Relaxed structures from a DFT study of Pd on Rh's site at the 1/2⟨110⟩ 60° dislocation in Rh (Fm-3m)

They can include metastable forms and reference structures, such as a clean host or a free molecule. Learned potentials proposed many of the starting structures, and made any amorphous part.

The defect in the dipole's cell (PdRh629), relaxed in PBEsol with the first 429 atoms held:
630
Lattice="40.6923 0 -0.6684 1.2043 26.2167 0.6924 0 0 8.0214" pbc="T T T"
Rh 19.523 1.009 -0.283
Rh 21.156 3.115 -0.21
Rh 19.806 7.525 -0.113
Rh 23.121 18.385 0.141
Rh 27.5 18.365 0.097
Rh 2.021 7.829 0.24
Rh 25.531 20.588 0.215
Rh 30.449 20.615 0.274
Rh 27.092 22.721 0.34
Rh 22.22 22.829 0.285
Rh 23.88 24.935 0.37
Rh 31.973 22.773 0.484
Rh 35.343 20.712 0.672
Rh 36.815 22.917 0.705
Rh 2.701 1.299 0.774
Rh 40.088 20.876 0.786
Rh 41.566 23.092 0.764
Rh 7.524 1.367 0.937
Rh 4.237 3.482 0.891
Rh 40.325 14.306 0.942
Rh 38.699 18.637 0.91
Rh 17.13 1.117 1.041
Rh 12.33 1.321 1.006
Rh 9.119 3.534 1.036
Rh 37.264 16.377 1.008
Rh 21.91 0.917 1.071
Rh 18.78 3.206 1.115
Rh 13.991 3.427 1.091
Rh 5.761 5.64 1.101
Rh 34.191 18.426 1.138
Rh 20.435 5.313 1.179
Rh 15.682 5.508 1.171
Rh 10.679 5.668 1.161
Rh 17.535 7.624 1.223
Rh 13.092 7.872 1.235
Rh 8.712 7.89 1.279
Rh 19.139 9.757 1.275
Rh 14.644 9.988 1.295
Rh 10.167 10.113 1.344
Rh 20.701 11.896 1.32
Rh 16.198 12.118 1.341
Rh 4.257 7.856 1.431
Rh 5.706 10.07 1.444
Rh 7.198 12.293 1.428
Rh 11.697 12.292 1.371
Rh 22.263 14.033 1.359
Rh 17.765 14.255 1.383
Rh 13.247 14.443 1.402
Rh 8.709 14.504 1.432
Rh 23.808 16.174 1.398
Rh 19.325 16.389 1.43
Rh 14.805 16.59 1.442
Rh 29.72 18.397 1.384
Rh 2.382 25.305 1.436
Rh 2.685 12.212 1.54
Rh 4.172 14.444 1.496
Rh 1.112 16.556 1.548
Rh 5.676 16.668 1.478
Rh 10.244 16.691 1.451
Rh 25.307 18.332 1.461
Rh 20.916 18.511 1.486
Rh 16.405 18.732 1.489
Rh 2.59 18.792 1.498
Rh 7.199 18.879 1.478
Rh 11.812 18.861 1.483
Rh 22.987 20.644 1.546
Rh 18.137 20.854 1.539
Rh 4.077 21.012 1.474
Rh 13.427 21.012 1.526
Rh 8.749 21.069 1.501
Rh 5.6 23.218 1.488
Rh 7.151 25.407 1.544
Rh 1.209 9.975 1.613
Rh 28.017 20.592 1.568
Rh 24.642 22.739 1.644
Rh 19.818 22.943 1.608
Rh 15.054 23.141 1.586
Rh 10.326 23.24 1.551
Rh 11.919 25.398 1.622
Rh 32.883 20.661 1.745
Rh 29.538 22.744 1.726
Rh 26.279 24.889 1.735
Rh 21.478 25.03 1.687
Rh 16.687 25.248 1.658
Rh 34.413 22.821 1.972
Rh 0.304 1.219 2.051
Rh 1.797 3.434 2.077
Rh 37.731 20.793 2.1
Rh 39.194 23.009 2.075
Rh 40.692 25.222 2.07
Rh 5.11 1.342 2.204
Rh 40.986 18.722 2.196
Rh 9.931 1.367 2.315
Rh 6.673 3.512 2.323
Rh 3.327 5.594 2.303
Rh 41.111 12.137 2.288
Rh 39.531 16.474 2.272
Rh 36.434 18.532 2.334
Rh 19.523 1.009 2.391
Rh 14.732 1.227 2.363
Rh 16.392 3.313 2.441
Rh 11.568 3.517 2.406
Rh 21.156 3.115 2.464
Rh 18.073 5.403 2.511
Rh 13.223 5.612 2.504
Rh 8.193 5.663 2.482
Rh 19.806 7.525 2.561
Rh 15.296 7.746 2.563
Rh 10.905 7.923 2.589
Rh 16.886 9.868 2.619
Rh 31.955 18.4 2.62
Rh 6.492 7.859 2.666
Rh 7.936 10.096 2.723
Rh 12.404 10.082 2.652
Rh 18.446 12.002 2.666
Rh 13.949 12.223 2.691
Rh 9.446 12.31 2.731
Rh 20.013 14.139 2.709
Rh 15.511 14.36 2.73
Rh 4.946 12.263 2.812
Rh 6.442 14.485 2.795
Rh 10.978 14.492 2.751
Rh 21.568 16.268 2.755
Rh 17.072 16.499 2.775
Rh 3.393 16.621 2.843
Rh 7.96 16.694 2.798
Rh 12.528 16.655 2.783
Rh 23.121 18.385 2.815
Rh 27.5 18.365 2.771
Rh 18.676 18.633 2.826
Rh 4.893 18.845 2.82
Rh 14.114 18.809 2.823
Rh 9.506 18.885 2.816
Rh 1.739 20.95 2.801
Rh 6.413 21.054 2.822
Rh 3.238 23.165 2.794
Rh 4.764 25.371 2.82
Rh 2.021 7.829 2.913
Rh 3.464 10.04 2.855
Rh 1.901 14.385 2.884
Rh 25.531 20.588 2.889
Rh 30.449 20.615 2.948
Rh 20.527 20.749 2.879
Rh 15.775 20.943 2.871
Rh 11.086 21.055 2.852
Rh 17.43 23.051 2.935
Rh 7.963 23.243 2.859
Rh 12.687 23.206 2.908
Rh 9.538 25.418 2.928
Rh 27.092 22.721 3.014
Rh 22.22 22.829 2.959
Rh 23.88 24.935 3.044
Rh 19.08 25.14 3.009
Rh 14.3 25.339 2.979
Rh 31.973 22.773 3.157
Rh 35.343 20.712 3.346
Rh 2.701 1.299 3.447
Rh 36.815 22.917 3.379
Rh 41.566 23.092 3.438
Rh 40.088 20.876 3.459
Rh 7.524 1.367 3.611
Rh 4.237 3.482 3.565
Rh 40.325 14.306 3.616
Rh 38.699 18.637 3.584
Rh 21.91 0.917 3.744
Rh 17.13 1.117 3.714
Rh 12.33 1.321 3.679
Rh 9.119 3.534 3.71
Rh 37.264 16.377 3.682
Rh 18.78 3.206 3.788
Rh 13.991 3.427 3.765
Rh 15.682 5.508 3.845
Rh 5.761 5.64 3.775
Rh 10.679 5.668 3.835
Rh 34.191 18.426 3.811
Rh 20.435 5.313 3.852
Rh 17.535 7.624 3.897
Rh 13.092 7.872 3.909
Rh 19.139 9.757 3.949
Rh 8.712 7.89 3.953
Rh 14.644 9.988 3.969
Rh 10.167 10.113 4.018
Rh 20.7 11.896 3.994
Rh 16.198 12.118 4.015
Rh 11.697 12.292 4.044
Rh 22.263 14.033 4.033
Rh 4.257 7.856 4.105
Rh 5.706 10.07 4.117
Rh 7.198 12.293 4.102
Rh 17.765 14.255 4.057
Rh 13.247 14.443 4.076
Rh 8.709 14.504 4.106
Rh 23.808 16.174 4.072
Rh 19.325 16.389 4.104
Rh 14.805 16.59 4.116
Rh 10.244 16.691 4.125
Rh 25.307 18.332 4.135
Rh 29.72 18.397 4.058
Rh 4.077 21.012 4.148
Rh 2.382 25.305 4.11
Rh 2.685 12.212 4.213
Rh 4.172 14.444 4.17
Rh 1.112 16.556 4.222
Rh 5.676 16.668 4.152
Rh 20.916 18.511 4.16
Rh 16.405 18.732 4.162
Rh 2.59 18.792 4.172
Rh 7.199 18.879 4.152
Rh 11.812 18.861 4.156
Rh 22.987 20.644 4.22
Rh 28.017 20.592 4.242
Rh 18.137 20.854 4.213
Rh 13.427 21.012 4.2
Rh 8.749 21.069 4.175
Rh 5.6 23.218 4.161
Rh 10.326 23.24 4.225
Rh 7.151 25.407 4.217
Rh 1.209 9.975 4.286
Rh 24.642 22.739 4.318
Rh 19.818 22.943 4.282
Rh 15.054 23.141 4.26
Rh 16.687 25.248 4.332
Rh 11.919 25.398 4.295
Rh 32.883 20.661 4.419
Rh 29.538 22.744 4.4
Rh 26.279 24.889 4.408
Rh 21.478 25.03 4.36
Rh 34.413 22.821 4.646
Rh 0.304 1.219 4.725
Rh 39.194 23.009 4.749
Rh 40.692 25.222 4.744
Rh 1.797 3.434 4.751
Rh 37.731 20.793 4.774
Rh 5.11 1.342 4.877
Rh 39.531 16.474 4.946
Rh 40.986 18.722 4.87
Rh 14.732 1.227 5.036
Rh 9.931 1.367 4.989
Rh 6.672 3.512 4.996
Rh 3.327 5.594 4.977
Rh 41.111 12.137 4.962
Rh 36.434 18.532 5.008
Rh 19.523 1.009 5.065
Rh 21.156 3.115 5.138
Rh 16.392 3.313 5.115
Rh 11.568 3.517 5.079
Rh 18.073 5.403 5.184
Rh 13.223 5.612 5.177
Rh 8.193 5.663 5.156
Rh 19.806 7.525 5.234
Rh 15.296 7.746 5.237
Rh 6.492 7.859 5.34
Rh 10.905 7.923 5.263
Rh 16.886 9.868 5.293
Rh 12.404 10.082 5.325
Rh 18.446 12.002 5.34
Rh 31.955 18.4 5.294
Rh 7.936 10.096 5.397
Rh 13.949 12.223 5.365
Rh 9.446 12.31 5.404
Rh 20.013 14.139 5.382
Rh 15.511 14.36 5.403
Rh 10.978 14.492 5.425
Rh 21.568 16.268 5.429
Rh 17.072 16.499 5.448
Rh 27.5 18.365 5.445
Rh 3.464 10.04 5.529
Rh 4.946 12.263 5.486
Rh 6.442 14.485 5.469
Rh 3.393 16.621 5.517
Rh 7.96 16.694 5.472
Rh 12.528 16.655 5.456
Rh 23.121 18.385 5.488
Rh 18.676 18.633 5.5
Rh 4.893 18.845 5.494
Rh 14.114 18.809 5.497
Rh 9.506 18.885 5.49
Rh 1.739 20.95 5.475
Rh 15.775 20.943 5.544
Rh 6.413 21.054 5.496
Rh 11.086 21.055 5.526
Rh 3.238 23.165 5.468
Rh 7.963 23.243 5.533
Rh 4.764 25.371 5.494
Rh 2.021 7.829 5.587
Rh 1.901 14.385 5.557
Rh 25.531 20.588 5.563
Rh 30.449 20.615 5.622
Rh 20.527 20.749 5.552
Rh 22.22 22.829 5.633
Rh 17.43 23.051 5.608
Rh 12.687 23.206 5.582
Rh 9.538 25.418 5.602
Rh 27.091 22.721 5.688
Rh 23.88 24.935 5.718
Rh 19.08 25.14 5.682
Rh 14.3 25.339 5.653
Rh 31.973 22.773 5.831
Rh 35.343 20.712 6.02
Rh 2.701 1.299 6.121
Rh 40.088 20.876 6.133
Rh 36.815 22.917 6.052
Rh 41.566 23.092 6.112
Rh 4.237 3.482 6.239
Rh 7.524 1.367 6.284
Rh 40.325 14.306 6.29
Rh 38.699 18.637 6.258
Rh 21.91 0.917 6.418
Rh 17.13 1.117 6.388
Rh 12.33 1.321 6.353
Rh 13.991 3.427 6.438
Rh 9.119 3.534 6.383
Rh 5.761 5.64 6.449
Rh 37.264 16.377 6.356
Rh 18.78 3.206 6.462
Rh 20.435 5.313 6.526
Rh 15.682 5.508 6.518
Rh 10.679 5.668 6.509
Rh 34.191 18.426 6.485
Rh 17.535 7.624 6.571
Rh 8.712 7.89 6.627
Rh 13.092 7.872 6.583
Rh 19.139 9.757 6.622
Rh 14.644 9.988 6.643
Rh 10.167 10.113 6.691
Rh 20.701 11.896 6.667
Rh 16.198 12.118 6.689
Rh 11.697 12.292 6.718
Rh 22.263 14.033 6.706
Rh 17.765 14.255 6.731
Rh 23.808 16.174 6.746
Rh 29.72 18.397 6.731
Rh 4.257 7.856 6.778
Rh 5.706 10.071 6.791
Rh 7.198 12.293 6.775
Rh 4.172 14.444 6.843
Rh 13.247 14.443 6.75
Rh 8.709 14.504 6.78
Rh 19.325 16.389 6.778
Rh 14.805 16.59 6.79
Rh 5.676 16.668 6.826
Rh 10.244 16.691 6.799
Rh 25.307 18.332 6.808
Rh 20.916 18.511 6.834
Rh 16.405 18.732 6.836
Rh 2.59 18.792 6.846
Rh 7.199 18.879 6.826
Rh 11.812 18.861 6.83
Rh 4.077 21.012 6.821
Rh 8.749 21.069 6.848
Rh 5.6 23.218 6.835
Rh 2.382 25.305 6.784
Rh 2.685 12.212 6.887
Rh 1.112 16.556 6.895
Rh 22.987 20.644 6.893
Rh 28.017 20.592 6.915
Rh 18.137 20.854 6.886
Rh 13.427 21.012 6.874
Rh 15.054 23.141 6.934
Rh 10.326 23.24 6.898
Rh 7.151 25.407 6.891
Rh 1.209 9.975 6.96
Rh 24.642 22.739 6.991
Rh 19.818 22.943 6.956
Rh 21.478 25.03 7.035
Rh 16.687 25.248 7.006
Rh 11.919 25.398 6.969
Rh 32.883 20.661 7.092
Rh 29.538 22.743 7.074
Rh 26.279 24.889 7.082
Rh 34.413 22.821 7.319
Rh 0.304 1.219 7.398
Rh 1.797 3.434 7.424
Rh 37.731 20.793 7.447
Rh 39.194 23.009 7.422
Rh 40.692 25.222 7.417
Rh 40.986 18.722 7.544
Rh 5.11 1.342 7.551
Rh 41.111 12.137 7.635
Rh 39.531 16.474 7.62
Rh 14.732 1.227 7.71
Rh 9.931 1.367 7.662
Rh 6.672 3.512 7.67
Rh 3.327 5.594 7.651
Rh 36.434 18.532 7.681
Rh 16.392 3.313 7.788
Rh 11.568 3.517 7.753
Rh 8.193 5.663 7.829
Rh 18.073 5.403 7.858
Rh 13.223 5.612 7.851
Rh 15.296 7.746 7.911
Rh 10.905 7.924 7.936
Rh 6.492 7.859 8.014
Rh 16.886 9.868 7.967
Rh 12.404 10.082 7.999
Rh 18.446 12.002 8.014
Rh 13.949 12.223 8.038
Rh 31.955 18.4 7.967
Rh 7.936 10.096 8.07
Rh 9.446 12.31 8.078
Rh 20.013 14.139 8.057
Rh 15.511 14.36 8.078
Rh 6.442 14.485 8.143
Rh 10.978 14.492 8.1
Rh 21.568 16.268 8.102
Rh 17.072 16.499 8.123
Rh 7.96 16.694 8.146
Rh 12.528 16.655 8.131
Rh 1.739 20.95 8.149
Rh 3.238 23.165 8.142
Rh 3.464 10.04 8.202
Rh 4.946 12.263 8.16
Rh 1.901 14.385 8.232
Rh 3.393 16.621 8.191
Rh 18.676 18.633 8.174
Rh 4.893 18.845 8.168
Rh 14.114 18.809 8.171
Rh 9.506 18.885 8.164
Rh 20.527 20.749 8.227
Rh 15.775 20.943 8.219
Rh 6.413 21.054 8.171
Rh 11.086 21.055 8.2
Rh 7.963 23.243 8.207
Rh 4.764 25.371 8.168
Rh 17.43 23.051 8.283
Rh 12.687 23.206 8.256
Rh 14.3 25.339 8.327
Rh 9.538 25.418 8.276
Rh 19.08 25.14 8.357
Rh 39.641 9.877 -0.3
Rh 29.058 0.847 -0.169
Rh 24.291 0.858 -0.246
Rh 25.883 3.015 -0.176
Rh 22.783 5.244 -0.151
Rh 38.206 7.617 -0.203
Rh 35.102 9.7 -0.173
Rh 36.581 11.949 -0.234
Rh 33.527 14.044 -0.163
Rh 33.829 0.948 -0.061
Rh 30.61 3.034 -0.113
Rh 35.339 3.162 -0.056
Rh 27.458 5.185 -0.126
Rh 32.139 5.227 -0.106
Rh 36.817 5.378 -0.077
Rh 24.396 7.395 -0.107
Rh 28.996 7.376 -0.11
Rh 33.636 7.465 -0.131
Rh 25.966 9.565 -0.075
Rh 30.531 9.604 -0.109
Rh 21.406 9.667 -0.066
Rh 27.501 11.752 -0.056
Rh 32.039 11.816 -0.121
Rh 29.013 13.964 -0.052
Rh 38.601 1.124 0.007
Rh 40.089 3.338 0.003
Rh 22.964 11.813 -0.027
Rh 24.514 13.964 0.006
Rh 26.045 16.142 0.033
Rh 28.685 24.889 0.439
Rh 33.509 24.955 0.602
Rh 0.868 5.543 0.702
Rh 38.303 25.13 0.701
Rh 40.47 7.722 1.048
Rh 38.846 12.043 1.031
Rh 26.674 0.839 1.121
Rh 23.522 3.05 1.141
Rh 37.375 9.781 1.109
Rh 35.792 14.115 1.095
Rh 31.446 0.882 1.229
Rh 28.246 3.012 1.19
Rh 25.122 5.201 1.197
Rh 29.784 5.184 1.227
Rh 34.468 5.306 1.248
Rh 22.096 7.448 1.226
Rh 26.701 7.37 1.234
Pd 31.316 7.408 1.23
Rh 35.921 7.533 1.186
Rh 32.828 9.652 1.206
Rh 34.31 11.87 1.166
Rh 31.266 13.994 1.238
Rh 32.747 16.216 1.196
Rh 36.211 1.032 1.311
Rh 32.973 3.087 1.255
Rh 37.71 3.246 1.306
Rh 39.173 5.462 1.281
Rh 23.683 9.601 1.267
Rh 28.254 9.559 1.251
Rh 25.233 11.764 1.298
Rh 29.769 11.774 1.254
Rh 26.765 13.945 1.32
Rh 28.275 16.16 1.327
Rh 31.1 24.912 1.846
Rh 35.906 25.035 1.999
Rh 24.291 0.858 2.427
Rh 39.641 9.877 2.374
Rh 36.58 11.949 2.44
Rh 38.058 14.212 2.351
Rh 35.003 16.279 2.438
Rh 29.058 0.847 2.505
Rh 25.883 3.015 2.499
Rh 22.783 5.244 2.523
Rh 27.458 5.185 2.549
Rh 38.206 7.618 2.472
Rh 35.102 9.7 2.502
Rh 33.527 14.044 2.511
Rh 33.829 0.948 2.614
Rh 30.61 3.034 2.562
Rh 35.339 3.162 2.617
Rh 32.14 5.227 2.585
Rh 36.817 5.378 2.596
Rh 24.396 7.395 2.567
Rh 28.995 7.376 2.581
Rh 33.636 7.464 2.559
Rh 25.966 9.566 2.598
Rh 30.53 9.604 2.58
Rh 21.406 9.667 2.607
Rh 22.964 11.813 2.647
Rh 27.501 11.752 2.617
Rh 32.039 11.815 2.555
Rh 29.013 13.964 2.623
Rh 30.506 16.185 2.607
Rh 38.601 1.124 2.68
Rh 40.089 3.338 2.676
Rh 24.514 13.964 2.68
Rh 26.045 16.142 2.706
Rh 28.685 24.888 3.112
Rh 33.509 24.955 3.276
Rh 0.868 5.543 3.376
Rh 38.303 25.13 3.375
Rh 40.471 7.722 3.721
Rh 38.846 12.043 3.705
Rh 26.672 0.837 3.795
Rh 23.522 3.05 3.815
Rh 37.375 9.781 3.783
Rh 34.311 11.871 3.84
Rh 35.793 14.118 3.769
Rh 31.446 0.883 3.903
Rh 28.246 3.011 3.864
Rh 32.973 3.09 3.928
Rh 25.122 5.2 3.871
Rh 29.799 5.203 3.898
Rh 34.474 5.303 3.923
Rh 22.096 7.448 3.9
Rh 26.704 7.371 3.906
Rh 31.317 7.409 3.921
Rh 35.919 7.533 3.858
Rh 23.683 9.601 3.941
Rh 28.249 9.562 3.927
Rh 32.817 9.632 3.877
Rh 29.769 11.772 3.928
Rh 31.266 13.994 3.912
Rh 32.747 16.215 3.869
Rh 36.212 1.032 3.985
Rh 37.71 3.246 3.98
Rh 39.174 5.462 3.955
Rh 25.233 11.764 3.972
Rh 26.765 13.946 3.994
Rh 28.275 16.16 4.001
Rh 31.1 24.912 4.519
Rh 35.907 25.034 4.672
Rh 39.64 9.877 5.048
Rh 38.059 14.211 5.025
Rh 24.29 0.858 5.101
Rh 38.201 7.618 5.146
Rh 36.58 11.949 5.114
Rh 35.003 16.28 5.112
Rh 29.059 0.848 5.179
Rh 25.884 3.016 5.172
Rh 30.609 3.036 5.235
Rh 22.783 5.245 5.197
Rh 27.461 5.185 5.222
Rh 32.136 5.241 5.25
Rh 24.402 7.395 5.241
Rh 29.009 7.377 5.246
Rh 33.623 7.463 5.225
Rh 30.533 9.589 5.245
Rh 35.099 9.7 5.175
Rh 32.04 11.812 5.227
Rh 33.526 14.042 5.185
Rh 33.826 0.953 5.287
Rh 35.34 3.161 5.291
Rh 36.818 5.377 5.27
Rh 25.964 9.566 5.272
Rh 21.406 9.666 5.281
Rh 22.964 11.813 5.321
Rh 27.5 11.752 5.292
Rh 29.015 13.958 5.296
Rh 30.505 16.185 5.281
Rh 38.601 1.124 5.354
Rh 40.089 3.337 5.35
Rh 24.514 13.964 5.353
Rh 26.045 16.142 5.38
Rh 28.685 24.888 5.786
Rh 33.51 24.955 5.95
Rh 0.867 5.543 6.05
Rh 38.302 25.131 6.048
Rh 40.471 7.722 6.396
Rh 38.846 12.043 6.378
Rh 35.793 14.118 6.442
Rh 26.672 0.837 6.468
Rh 23.522 3.05 6.489
Rh 28.246 3.012 6.537
Rh 25.122 5.2 6.545
Rh 35.918 7.533 6.534
Rh 37.375 9.781 6.457
Rh 34.311 11.871 6.513
Rh 32.747 16.215 6.543
Rh 31.446 0.882 6.576
Rh 32.973 3.089 6.604
Rh 29.799 5.203 6.578
Rh 34.474 5.303 6.595
Rh 39.173 5.462 6.628
Rh 22.096 7.448 6.574
Rh 26.704 7.371 6.583
Rh 31.318 7.41 6.559
Rh 23.683 9.601 6.615
Rh 28.249 9.562 6.598
Rh 32.817 9.633 6.557
Rh 25.233 11.764 6.646
Rh 29.769 11.772 6.603
Rh 31.266 13.995 6.585
Rh 36.212 1.032 6.659
Rh 37.709 3.246 6.654
Rh 26.765 13.946 6.667
Rh 28.275 16.16 6.674
Rh 31.1 24.912 7.193
Rh 35.906 25.034 7.346
Rh 38.058 14.211 7.699
Rh 35.003 16.279 7.786
Rh 30.506 16.186 7.954

The defect in the perfect supercell (PdRh242), relaxed in PBEsol with the first 39 atoms held:
243
Lattice="20.8401 0 1.3369 11.5778 19.6482 1.3369 0 0 8.0214" pbc="T T T"
Rh 6.947 6.549 1.337
Rh 8.49 8.733 1.337
Rh 7.719 4.366 2.674
Rh 9.262 6.549 2.674
Rh 6.175 8.733 2.674
Rh 10.806 8.733 2.674
Rh 24.699 8.733 2.674
Rh 16.981 10.916 2.674
Rh 21.612 10.916 2.674
Rh 18.525 13.099 2.674
Rh 20.068 15.282 2.674
Rh 6.947 6.549 4.011
Rh 8.49 8.733 4.011
Rh 19.296 10.916 4.011
Rh 20.84 13.099 4.011
Rh 7.719 4.366 5.348
Rh 9.262 6.549 5.348
Rh 6.175 8.733 5.348
Rh 10.806 8.733 5.348
Rh 24.699 8.733 5.348
Rh 16.981 10.916 5.348
Rh 21.612 10.916 5.348
Rh 18.525 13.099 5.348
Rh 20.068 15.282 5.348
Rh 6.947 6.549 6.685
Rh 8.49 8.733 6.685
Rh 19.296 10.916 6.685
Rh 20.84 13.099 6.685
Rh 7.719 4.366 8.021
Rh 9.262 6.549 8.021
Rh 6.175 8.733 8.021
Rh 10.806 8.733 8.021
Rh 24.699 8.733 8.021
Rh 16.981 10.916 8.021
Rh 21.612 10.916 8.021
Rh 18.525 13.099 8.021
Rh 20.068 15.282 8.021
Rh 19.296 10.916 9.358
Rh 20.84 13.099 9.358
Rh 0.017 0.001 0.008
Rh 2.316 0.001 1.336
Rh 6.947 0 1.337
Rh 11.576 0 1.337
Rh 16.192 0.001 1.346
Rh 3.861 2.185 1.337
Rh 8.49 2.183 1.337
Rh 13.12 2.185 1.337
Rh 17.747 2.2 1.346
Rh 5.403 4.367 1.337
Rh 10.034 4.367 1.337
Rh 14.664 4.368 1.337
Rh 11.577 6.55 1.337
Rh 16.208 6.552 1.337
Rh 13.121 8.733 1.337
Rh 10.034 10.915 1.337
Rh 14.665 10.917 1.337
Rh 11.579 13.097 1.337
Rh 13.123 15.281 1.336
Rh 0.002 0 2.674
Rh 4.627 0.001 2.674
Rh 9.261 0 2.674
Rh 13.893 0.001 2.673
Rh 18.524 0.002 2.692
Rh 1.544 2.185 2.675
Rh 6.175 2.183 2.674
Rh 10.805 2.183 2.674
Rh 15.434 2.186 2.675
Rh 20.067 2.183 2.672
Rh 3.088 4.367 2.674
Rh 12.349 4.367 2.674
Rh 16.98 4.368 2.673
Rh 21.613 4.368 2.675
Rh 4.631 6.55 2.674
Rh 13.893 6.551 2.674
Rh 18.525 6.552 2.674
Rh 23.156 6.551 2.675
Rh 15.436 8.734 2.674
Rh 20.068 8.733 2.674
Rh 7.719 10.916 2.674
Rh 12.35 10.915 2.674
Rh 26.243 10.916 2.674
Rh 9.262 13.098 2.674
Rh 13.894 13.098 2.674
Rh 23.156 13.099 2.674
Rh 27.786 13.098 2.674
Rh 10.806 15.282 2.672
Rh 15.438 15.282 2.674
Rh 24.698 15.281 2.674
Rh 29.33 15.279 2.674
Rh 12.352 17.464 2.675
Rh 16.982 17.465 2.674
Rh 21.611 17.465 2.674
Rh 26.24 17.464 2.674
Rh 30.88 17.45 2.682
Rh 2.316 0.001 4.012
Rh 6.948 0 4.011
Rh 11.582 0 4.011
Rh 16.206 0.002 4.011
Rh 3.861 2.184 4.011
Rh 8.491 2.183 4.011
Rh 13.119 2.185 4.011
Rh 17.75 2.187 4.011
Rh 5.404 4.367 4.011
Rh 10.034 4.367 4.011
Rh 14.663 4.369 4.011
Rh 19.297 4.368 4.011
Rh 16.21 6.547 4.011
Rh 11.577 6.55 4.011
Rh 20.84 6.55 4.011
Rh 13.121 8.733 4.011
Rh 17.751 8.733 4.011
Rh 22.384 8.733 4.011
Rh 10.035 10.916 4.011
Rh 14.665 10.916 4.011
Rh 23.927 10.916 4.011
Rh 11.577 13.103 4.011
Rh 16.209 13.099 4.011
Rh 25.471 13.099 4.011
Rh 13.123 15.281 4.011
Rh 17.753 15.282 4.011
Rh 22.383 15.282 4.011
Rh 27.014 15.282 4.011
Rh 14.668 17.464 4.011
Rh 19.296 17.465 4.011
Rh 23.926 17.465 4.011
Rh 28.559 17.467 4.008
Rh 0.017 0.001 5.339
Rh 4.633 0.001 5.347
Rh 9.262 0 5.348
Rh 13.893 0.001 5.349
Rh 18.525 0.001 5.33
Rh 1.547 2.186 5.348
Rh 6.175 2.183 5.348
Rh 10.805 2.183 5.347
Rh 15.434 2.186 5.347
Rh 3.089 4.368 5.348
Rh 12.349 4.367 5.348
Rh 16.98 4.368 5.35
Rh 21.613 4.368 5.348
Rh 4.631 6.55 5.348
Rh 13.893 6.551 5.348
Rh 18.525 6.552 5.348
Rh 23.156 6.551 5.348
Rh 15.436 8.734 5.348
Rh 20.068 8.733 5.348
Rh 7.719 10.916 5.348
Rh 12.35 10.916 5.348
Rh 26.243 10.916 5.348
Rh 9.262 13.097 5.348
Rh 13.894 13.098 5.347
Rh 23.156 13.099 5.348
Rh 27.787 13.099 5.347
Rh 10.806 15.282 5.348
Rh 15.438 15.282 5.348
Rh 24.699 15.282 5.347
Rh 29.329 15.282 5.347
Rh 12.352 17.464 5.346
Rh 16.982 17.465 5.348
Rh 21.612 17.466 5.348
Rh 26.242 17.464 5.347
Rh 30.876 17.463 5.347
Rh 20.067 2.183 5.351
Rh 2.319 0.002 6.685
Rh 6.947 0 6.685
Rh 11.575 0 6.684
Rh 16.191 0.001 6.676
Rh 3.861 2.184 6.685
Rh 8.491 2.183 6.685
Rh 13.12 2.185 6.685
Rh 17.747 2.2 6.677
Rh 5.404 4.367 6.685
Rh 10.034 4.366 6.685
Rh 14.664 4.368 6.685
Rh 19.296 4.371 6.685
Rh 11.578 6.55 6.685
Rh 16.208 6.552 6.685
Rh 20.84 6.552 6.684
Rh 13.121 8.733 6.685
Rh 17.752 8.733 6.684
Rh 22.384 8.733 6.685
Rh 10.034 10.915 6.684
Rh 14.665 10.916 6.685
Rh 23.928 10.916 6.684
Rh 11.579 13.097 6.684
Rh 16.209 13.099 6.684
Rh 25.471 13.099 6.684
Rh 13.123 15.282 6.685
Rh 17.753 15.282 6.684
Rh 22.383 15.282 6.684
Rh 27.014 15.282 6.684
Rh 14.666 17.465 6.685
Rh 19.297 17.465 6.685
Rh 23.926 17.464 6.685
Rh 28.559 17.468 6.687
Rh 4.633 0 8.022
Rh 9.262 0 8.021
Rh 13.89 0.001 8.021
Pd 18.524 0.001 8.021
Rh 1.546 2.186 8.023
Rh 6.176 2.184 8.022
Rh 10.806 2.184 8.022
Rh 15.439 2.183 8.022
Rh 20.08 2.201 8.022
Rh 3.089 4.368 8.022
Rh 12.349 4.368 8.022
Rh 16.98 4.371 8.022
Rh 21.612 4.367 8.022
Rh 23.154 6.548 8.022
Rh 4.631 6.55 8.021
Rh 13.893 6.551 8.022
Rh 18.524 6.552 8.022
Rh 15.437 8.734 8.021
Rh 20.068 8.734 8.021
Rh 7.719 10.916 8.022
Rh 12.35 10.916 8.021
Rh 26.243 10.916 8.022
Rh 9.262 13.098 8.021
Rh 13.894 13.099 8.021
Rh 23.156 13.099 8.022
Rh 27.786 13.097 8.021
Rh 10.806 15.279 8.021
Rh 15.438 15.282 8.021
Rh 24.698 15.281 8.021
Rh 29.33 15.279 8.021
Rh 30.88 17.45 8.013
Rh 12.347 17.468 8.021
Rh 16.981 17.465 8.021
Rh 21.611 17.465 8.021
Rh 26.24 17.464 8.021
Rh 19.297 4.371 9.36
Rh 20.841 6.552 9.359
Rh 17.752 8.734 9.359
Rh 22.384 8.733 9.358
Rh 23.927 10.915 9.358
Rh 16.209 13.099 9.358
Rh 25.472 13.101 9.358
Rh 17.753 15.282 9.358
Rh 22.383 15.282 9.358
Rh 27.015 15.282 9.358
Rh 28.547 17.449 9.358
Rh 14.667 17.464 9.358
Rh 19.296 17.465 9.358
Rh 23.926 17.465 9.358
